Relaxed structures from a DFT study of gaseous TiF(OH); name: fluoro(hydroxo)titanium

They can include metastable forms and fragments. An ion may have rearranged or come apart. Learned potentials proposed many of the starting structures.

The neutral form of TiF(OH) (1 F, 1 H, 1 O and 1 Ti atoms, triplet), relaxed in ωB97X-D3(BJ):
4
pbc="F F F"
Ti -0.382 0.676 0.104
F -1.98 1.273 -0.546
O 0.92 -0.578 0.26
H 1.442 -1.371 0.182

The cation of TiF(OH) (1 F, 1 H, 1 O and 1 Ti atoms, charge +1, doublet), relaxed in ωB97X-D3(BJ):
4
pbc="F F F"
Ti -0.189 0.825 0.051
F -1.883 1.18 -0.124
O 0.878 -0.547 0.059
H 1.194 -1.458 0.014

The anion of TiF(OH) (1 F, 1 H, 1 O and 1 Ti atoms, charge -1, doublet), relaxed in ωB97X-D3(BJ):
4
pbc="F F F"
Ti -0.524 0.452 -0.075
F -1.994 1.556 -0.384
O 0.902 -0.695 0.178
H 1.616 -1.312 0.281
